Relaxed structures from a DFT study of an O vacancy near the interface of Al2O3 on Al0.25Ga0.75N(0001)

They can include metastable forms and reference structures, such as a clean host or a free molecule. Learned potentials proposed many of the starting structures, and made any amorphous part.

A periodic cell (Al142Ga112H8N150O157), relaxed in HSE06:
569
Lattice="11.037 11.47 0 -11.92 11.47 0 -0.3357 -0.4538 23.5157" pbc="T T T"
N -8.434 12.357 0.019
N 3.046 12.355 0.017
N 5.13 14.65 0.047
N -6.349 14.651 0.045
N 2.525 4 0.122
N -0.531 4.795 0.12
N -3.641 5.495 0.073
N 0.799 10.09 0.064
N 2.082 15.47 0.121
N -0.975 16.266 0.122
N -4.083 16.966 0.071
N 0.354 21.563 0.067
N 0.352 1.684 0.208
N 4.705 6.292 0.208
N -4.564 8.594 0.189
N 6.914 8.594 0.19
N -0.089 13.153 0.206
N -3.201 13.87 0.157
N 8.278 13.868 0.158
N 4.263 17.761 0.209
N 1.731 7.082 0.287
N -1.442 7.845 0.328
N -7.538 9.33 0.255
N 3.942 9.329 0.258
N -2.368 10.922 0.329
N 9.109 10.923 0.331
N -5.39 11.635 0.323
N 6.089 11.634 0.325
N 1.287 18.553 0.285
N -1.886 19.315 0.328
Al -6.752 12.931 0.731
Al 4.727 12.929 0.732
Ga 1.737 13.649 0.727
Ga -9.741 13.651 0.73
Ga -4.578 15.19 0.692
Ga 6.902 15.189 0.692
Ga -1.007 3.007 0.757
Ga 1.218 5.255 0.811
Ga -1.912 6.001 0.811
Ga -4.946 6.764 0.783
Ga -8.918 10.626 0.762
Ga 2.562 10.625 0.764
Ga -0.526 11.339 0.81
Ga -1.449 14.476 0.758
Ga -7.605 15.936 0.772
Ga 3.873 15.935 0.77
Ga 0.775 16.726 0.81
Ga -2.356 17.472 0.813
Ga -5.387 18.234 0.785
Ga -0.969 22.811 0.813
Al 3.482 7.574 0.854
Ga 0.351 8.353 0.857
Ga -2.817 9.094 0.9
Ga 8.66 9.094 0.903
Al -5.82 9.837 0.863
Al 5.66 9.836 0.868
Al -3.642 12.189 0.884
Al 7.836 12.189 0.888
Al 3.039 19.045 0.85
Ga -0.093 19.824 0.857
N -0.97 2.972 2.71
N 4.309 4.493 2.731
N -4.963 6.8 2.738
N 6.515 6.801 2.739
N 3.393 7.562 2.74
N -5.826 9.893 2.749
N -8.934 10.671 2.723
N 2.545 10.669 2.725
N -6.756 12.868 2.676
N 4.723 12.865 2.677
N -9.772 13.643 2.705
N 1.706 13.64 2.702
N -1.412 14.442 2.71
N -4.53 15.199 2.691
N 6.95 15.197 2.692
N 3.867 15.961 2.73
N 2.95 19.032 2.737
N 1.235 5.304 2.764
N -1.873 6.015 2.766
N 0.388 8.308 2.798
N -2.76 9.091 2.817
N 8.717 9.092 2.818
N 5.653 9.892 2.752
N -0.536 11.371 2.752
N 10.941 11.373 2.756
N -3.685 12.155 2.762
N 7.793 12.154 2.766
N 0.791 16.774 2.762
N -2.316 17.486 2.767
N -0.057 19.779 2.797
Ga -7.618 9.368 3.348
Al -5.424 11.656 3.339
Al 6.054 11.653 3.343
Al -8.483 12.404 3.339
Al 2.995 12.402 3.339
Ga -6.288 14.668 3.327
Ga 5.19 14.664 3.322
Ga 2.101 15.447 3.346
Ga 0.36 1.7 3.358
Ga 2.546 3.979 3.353
Ga -0.534 4.749 3.384
Ga -3.653 5.504 3.359
Ga 4.747 6.286 3.359
Al 1.679 7.046 3.381
Ga -1.416 7.807 3.384
Ga -4.532 8.58 3.406
Ga 6.946 8.58 3.411
Ga 3.862 9.366 3.356
Ga 0.803 10.117 3.4
Ga -2.322 10.891 3.393
Ga 9.156 10.89 3.399
Ga -0.083 13.169 3.355
Ga -3.194 13.949 3.357
Ga 8.287 13.947 3.357
Ga -0.979 16.219 3.384
Ga -4.096 16.975 3.362
Ga 4.304 17.755 3.353
Al 1.233 18.516 3.376
Ga -1.86 19.278 3.389
Ga 0.361 21.588 3.4
N 6.076 11.648 5.245
N -5.403 11.651 5.241
N 0.311 1.725 5.316
N -2.698 2.477 5.317
N 2.546 3.981 5.306
N -0.553 4.709 5.344
N -3.671 5.545 5.313
N -6.688 6.315 5.311
N 4.794 6.318 5.315
N 1.667 7.037 5.281
N -1.446 7.839 5.335
N -7.643 9.389 5.299
N 3.837 9.386 5.307
N -10.656 10.129 5.344
N 0.822 10.128 5.346
N -2.311 10.841 5.346
N -8.518 12.37 5.257
N 2.96 12.368 5.257
N -0.133 13.193 5.313
N -3.143 13.95 5.315
N -6.279 14.69 5.286
N 5.2 14.684 5.281
N 2.098 15.447 5.298
N -0.998 16.179 5.344
N -4.114 17.018 5.314
N 1.219 18.507 5.275
N -1.891 19.31 5.34
N -4.494 8.563 5.357
N 6.985 8.564 5.358
N 9.168 10.839 5.352
Ga 2.096 2.196 5.948
Al -0.977 2.96 5.948
Ga -4.067 3.734 5.918
Ga 4.322 4.516 5.907
Ga -1.877 6.027 5.922
Al -4.952 6.807 5.909
Al 6.528 6.81 5.919
Ga -8.053 7.584 5.914
Ga 3.433 7.58 5.931
Ga 0.346 8.327 5.938
Al -2.747 9.087 5.93
Al 8.726 9.086 5.943
Ga -5.85 9.871 5.912
Ga 5.632 9.867 5.924
Al -8.93 10.634 5.924
Al 2.549 10.632 5.926
Ga -3.639 12.154 5.925
Ga 7.84 12.151 5.928
Ga -6.747 12.904 5.902
Ga 4.732 12.899 5.903
Ga 1.651 13.663 5.944
Al -1.421 14.43 5.946
Ga -4.508 15.21 5.926
Ga 3.875 15.977 5.89
Ga 0.777 16.725 5.949
Ga -2.324 17.497 5.93
Ga -0.098 19.799 5.936
Ga -0.092 -0.079 5.963
Ga 1.222 5.255 5.954
Ga -0.535 11.391 5.961
N -4.946 6.809 7.798
N 6.538 6.818 7.801
N -2.727 9.1 7.827
N 8.744 9.1 7.84
N -8.911 10.611 7.824
N 2.564 10.61 7.827
N 3.827 15.967 7.831
N -0.057 -0.046 7.92
N 2.061 2.235 7.926
N -0.979 2.909 7.861
N -4.042 3.703 7.871
N 4.279 4.512 7.85
N 1.253 5.229 7.93
N -1.86 6.014 7.865
N -8.046 7.625 7.867
N 3.443 7.622 7.886
N 0.35 8.315 7.887
N -5.894 9.879 7.86
N 5.586 9.877 7.87
N -0.502 11.421 7.918
N -3.638 12.18 7.884
N 7.841 12.18 7.888
N -6.76 12.921 7.854
N 4.718 12.917 7.856
N 1.614 13.7 7.922
N -1.423 14.376 7.857
N -4.482 15.181 7.877
N 0.809 16.698 7.924
N -2.308 17.484 7.87
N -0.093 19.789 7.883
Ga -6.722 6.3 8.412
Ga -4.519 8.621 8.436
Ga -6.289 14.711 8.445
Ga 5.185 14.707 8.438
Al 0.333 1.694 8.542
Al -2.729 2.452 8.46
Al 2.58 3.978 8.483
Ga -0.568 4.722 8.505
Ga -3.638 5.526 8.466
Ga 4.791 6.313 8.468
Ga 1.686 7.055 8.509
Ga -1.42 7.796 8.503
Ga 6.951 8.609 8.485
Al -7.622 9.381 8.465
Al 3.858 9.384 8.472
Ga -10.669 10.098 8.531
Ga 0.806 10.096 8.531
Ga -2.288 10.89 8.497
Ga 9.194 10.889 8.498
Ga -5.42 11.666 8.501
Ga 6.059 11.66 8.508
Ga -8.522 12.396 8.509
Ga 2.953 12.394 8.507
Al -0.114 13.161 8.54
Al -3.174 13.926 8.461
Al 2.129 15.442 8.476
Ga -1.016 16.19 8.499
Ga -4.093 17.012 8.503
Ga 1.237 18.525 8.502
Ga -1.864 19.266 8.5
N -2.699 2.476 10.344
N -6.71 6.28 10.333
N -3.143 13.941 10.344
N 2.662 3.988 10.394
N -3.667 5.539 10.416
N 4.819 6.302 10.387
N -4.541 8.699 10.372
N 6.93 8.727 10.414
N -7.623 9.415 10.363
N 3.851 9.426 10.369
N -2.268 10.884 10.444
N 9.223 10.895 10.445
N -6.311 14.741 10.381
N 5.162 14.746 10.376
N 2.212 15.451 10.388
N -4.117 17.019 10.438
N -1.855 19.234 10.447
N 0.31 1.687 10.495
N -0.597 4.704 10.479
N 1.701 7.033 10.485
N -1.416 7.762 10.451
N -10.624 10.046 10.496
N 0.842 10.046 10.496
N -5.459 11.676 10.463
N 6.017 11.687 10.474
N -8.549 12.364 10.479
N 2.924 12.366 10.478
N -0.139 13.151 10.492
N -1.036 16.166 10.47
N 1.254 18.499 10.476
Ga -4.073 3.719 10.915
Ga 1.242 5.204 10.891
Ga -4.509 15.203 10.919
Ga 0.795 16.671 10.885
Al -1.016 2.936 11.038
Al 4.403 4.579 10.98
Ga -4.976 6.868 10.955
Ga -7.983 7.599 10.967
Ga 3.515 7.6 10.951
Ga -2.733 9.108 10.996
Ga 8.746 9.117 10.979
Al -5.885 9.91 10.987
Al 5.584 9.923 11.005
Ga -6.793 12.987 11.024
Ga 4.679 12.99 11.022
Al -1.463 14.403 11.037
Al 3.941 16.034 10.983
Ga 2.093 2.237 11.061
Ga 0.342 8.256 11.14
Al -8.923 10.603 11.105
Al 2.543 10.604 11.098
Ga -3.639 12.163 11.054
Ga 7.844 12.162 11.054
Ga 1.64 13.702 11.061
Ga -2.384 17.474 11.139
Ga -0.101 19.726 11.135
Ga -1.939 6.013 11.169
Ga -11.973 11.287 11.179
Ga -0.508 11.286 11.176
Ga 6.547 6.916 11.299
H -3.598 12.182 12.595
H 7.884 12.189 12.594
O 1.167 4.992 12.725
O -4.883 7.346 12.722
O -6.152 9.905 12.727
O 6.895 14.836 12.749
O 0.72 16.458 12.717
O -7.604 7.477 12.771
O 3.883 7.493 12.774
O -2.415 8.953 12.82
O 5.278 9.919 12.754
O -7.177 13.48 12.849
O 4.296 13.484 12.848
O -4.583 14.829 12.752
O -7.184 16.222 12.758
O 4.292 16.226 12.752
O -2.858 20.408 12.803
O -1.067 2.979 12.866
O -8.891 10.782 12.903
O 2.552 10.781 12.892
O -1.511 14.445 12.866
O 1.884 2.428 12.988
O -2.477 6.112 13.005
O 0.233 7.872 13.045
O -0.263 10.723 12.986
O 1.435 13.896 12.989
O -2.912 17.549 13.001
O -0.205 19.334 13.037
O -0.684 22.179 12.982
Al -3.806 19.065 13.419
Al -3.327 7.643 13.553
Al -6.223 14.837 13.626
Al 5.252 14.85 13.625
Al -2.714 2.854 13.742
Al 0.521 3.556 13.66
Al -6.159 8.293 13.691
Al 5.193 8.365 13.749
Al -3.158 14.316 13.746
Al 0.069 15.034 13.663
Al 3.984 6.027 13.777
Al 0.833 6.372 13.785
Al -7.318 10.735 13.835
Al 3.551 17.508 13.795
Al 0.397 17.838 13.78
Al -0.914 9.183 13.941
Al 4.098 10.805 13.863
Al -1.352 20.629 13.934
Al -8.59 13.62 13.982
Al 2.883 13.633 13.98
Al -10.34 11.131 14.178
Al 1.121 11.135 14.169
O -0.367 5.36 14.598
O 2.417 6.179 14.65
O 6.949 8.502 14.602
O -3.218 12.746 14.624
O 8.264 12.754 14.619
O -0.805 16.821 14.592
O 1.968 17.635 14.649
Al -2.148 5.708 14.792
O 5.131 6.806 14.834
O -4.512 8.559 14.752
O -6.363 11.859 14.818
O 5.125 11.881 14.819
O -7.765 14.988 14.848
O 3.709 14.99 14.848
Al -2.588 17.181 14.792
O -6.374 6.777 14.912
O -7.237 9.303 14.866
O 4.189 9.355 14.904
O -2.449 3.956 15.048
O -1.887 7.601 14.989
O -8.803 12.141 14.988
O 2.706 12.118 14.956
O -2.887 15.422 15.049
O -2.308 19.076 14.973
O 0.457 0.79 15.056
O 0.741 9.637 15.117
O -1.998 10.191 15.114
O 9.478 10.195 15.072
O 0.017 12.26 15.07
O -5.221 14.368 15.085
O 6.255 14.384 15.083
O 0.308 21.104 15.12
Al 9.743 11.911 15.242
Al -1.742 11.911 15.257
O 0.84 3.347 15.395
Al -4.864 12.545 15.435
Al 6.624 12.56 15.424
O 0.403 14.816 15.396
O -3.957 5.85 15.53
O -4.412 17.3 15.502
Al 8 9.516 15.728
Al -3.466 9.536 15.837
Al -4.969 7.236 16.005
Al 6.516 7.223 15.967
Al -3.972 4.137 16.182
Al -4.412 15.596 16.175
Al -0.128 4.731 16.324
Al -0.566 16.207 16.321
Al 2.347 6.338 16.425
O -4.198 11.004 16.408
O 7.26 10.963 16.354
Al -7.396 12.212 16.353
Al 4.113 12.227 16.364
Al 1.911 17.81 16.42
Al 0.556 1.923 16.551
Al -7.452 9.021 16.554
Al 4.004 9.039 16.599
Al 0.111 13.398 16.558
Al -7.565 15.314 16.59
Al 3.916 15.327 16.588
O -8.967 8.092 16.732
O 2.499 8.092 16.736
O -1.158 1.276 16.765
O -1.737 5.687 16.819
Al 0.975 9.106 16.769
O -1.601 12.75 16.778
O -2.187 17.167 16.803
Al 0.543 20.571 16.769
O 0.736 6.124 16.874
Al -1.84 7.466 16.914
O 0.295 17.602 16.87
Al -2.285 18.95 16.882
O -3.968 19.634 16.887
O -3.496 8.169 16.979
O -5.761 12.796 17.035
O 5.75 12.793 17.034
O -8.1 13.721 17.137
O 3.394 13.724 17.133
O -6.172 7.941 17.222
O 5.298 7.922 17.186
O -5.987 15.881 17.226
O 5.492 15.882 17.233
O 3.273 5.107 17.281
O -0.681 8.773 17.303
O -7.525 10.652 17.3
O 3.962 10.675 17.315
O 2.827 16.575 17.287
O -1.126 20.252 17.29
O -0.207 3.403 17.549
O -0.648 14.88 17.548
O -2.984 3.694 17.666
O -3.426 15.171 17.662
Al -1.863 2.373 17.94
Al -4.75 11.748 17.93
Al 6.75 11.706 17.897
Al -2.305 13.852 17.949
O -10.413 12.792 17.999
O 1.078 12.795 17.994
O -9.922 9.797 18.359
O 1.56 9.805 18.353
Al -2.847 16.717 18.548
Al -2.399 5.235 18.56
O 8.06 12.544 18.617
O -3.428 12.572 18.645
Al -8.659 13.699 18.815
Al 2.819 13.702 18.81
O -2.212 18.591 18.841
O -1.755 7.109 18.863
Al -6.418 7.582 18.945
Al 5.068 7.577 18.923
Al -1.201 9.21 18.979
Al -6.034 16.013 19.048
Al -1.644 20.676 18.968
O -5.577 10.703 19.09
O 5.911 10.695 19.08
Al -10.402 11.379 19.101
Al 1.08 11.384 19.1
Al 5.443 16.013 19.054
O 2.101 3.589 19.212
Al 2.924 5.215 19.245
O 3.743 8.733 19.229
O -2.797 10.017 19.222
O 8.677 10.002 19.206
Al -7.397 10.565 19.214
Al 4.092 10.576 19.225
O -0.635 10.924 19.184
O 1.659 15.059 19.214
Al 2.481 16.688 19.245
O -1.08 22.388 19.187
Al 0.271 3.359 19.334
O 4.645 5.918 19.293
O -7.745 8.729 19.265
Al -0.172 14.843 19.335
O 4.202 17.388 19.301
O 1.684 6.561 19.354
O 1.236 18.029 19.356
O -0.933 2.06 19.478
O -0.836 4.839 19.495
Al 1.943 8.366 19.517
O -8.528 11.99 19.47
O 2.954 11.996 19.477
O -1.364 13.534 19.479
O -7.14 14.665 19.53
O 4.336 14.665 19.532
O -1.285 16.319 19.479
Al 1.494 19.832 19.525
O -3.953 5.112 19.577
Al -2.075 11.864 19.568
Al 9.401 11.857 19.564
O -4.397 16.586 19.571
Al -0.187 6.57 19.691
Al -4.374 9.601 19.73
Al 7.107 9.596 19.732
Al -0.64 18.043 19.682
O -4.996 8.014 19.813
O 6.484 8.01 19.799
O -0.335 19.891 19.95
O 0.117 8.425 19.953
O -10.342 11.121 21.019
O 1.14 11.119 21.018
O 0.54 3.524 21.218
O 3.04 5.035 21.173
O -7.505 10.526 21.191
O 3.981 10.523 21.187
O -5.214 13.477 21.226
O 6.263 13.475 21.227
O 0.095 15.009 21.216
O 2.597 16.507 21.175
O -9.443 8.585 21.344
O 2.049 8.588 21.336
O -2.638 11.997 21.292
O 8.831 11.992 21.286
O -8.523 13.669 21.427
O 2.955 13.672 21.433
Al -6.704 14.327 21.422
Al 4.773 14.326 21.422
O 5.342 16.149 21.425
O -6.137 16.151 21.424
O -1.125 17.754 21.449
O -2.551 3.764 21.481
Al -3.897 5.041 21.518
O -0.673 6.283 21.456
O -4.249 9.671 21.499
O 7.229 9.665 21.498
Al 2.735 11.844 21.549
O -2.993 15.236 21.479
Al -4.34 16.512 21.515
O -3.471 6.84 21.609
O -6.668 7.555 21.602
O 4.812 7.556 21.598
O -1.461 9.193 21.623
Al 0.472 9.514 21.628
Al -8.745 11.842 21.55
O -3.915 18.31 21.606
O -1.905 20.665 21.626
Al 0.023 20.988 21.632
Al -0.893 4.461 21.718
Al -1.339 15.936 21.725
Al 2.232 3.553 21.753
Al -4.865 7.989 21.76
Al 6.612 7.986 21.761
Al -3.598 13.508 21.778
Al 7.879 13.507 21.779
Al 1.789 15.026 21.753
Al 4.458 5.811 21.858
Al -7.821 8.919 21.903
Al 3.664 8.92 21.91
Al 4.017 17.28 21.857
Al -1.859 7.455 22.016
Al -2.738 10.392 22.025
Al 8.738 10.391 22.029
Al -2.304 18.927 22.017
H 0.012 1.208 22.705
H -0.433 12.678 22.703
H 1.365 6.65 22.784
H -5.698 11.161 22.815
H 5.783 11.16 22.817
H 0.921 18.123 22.782
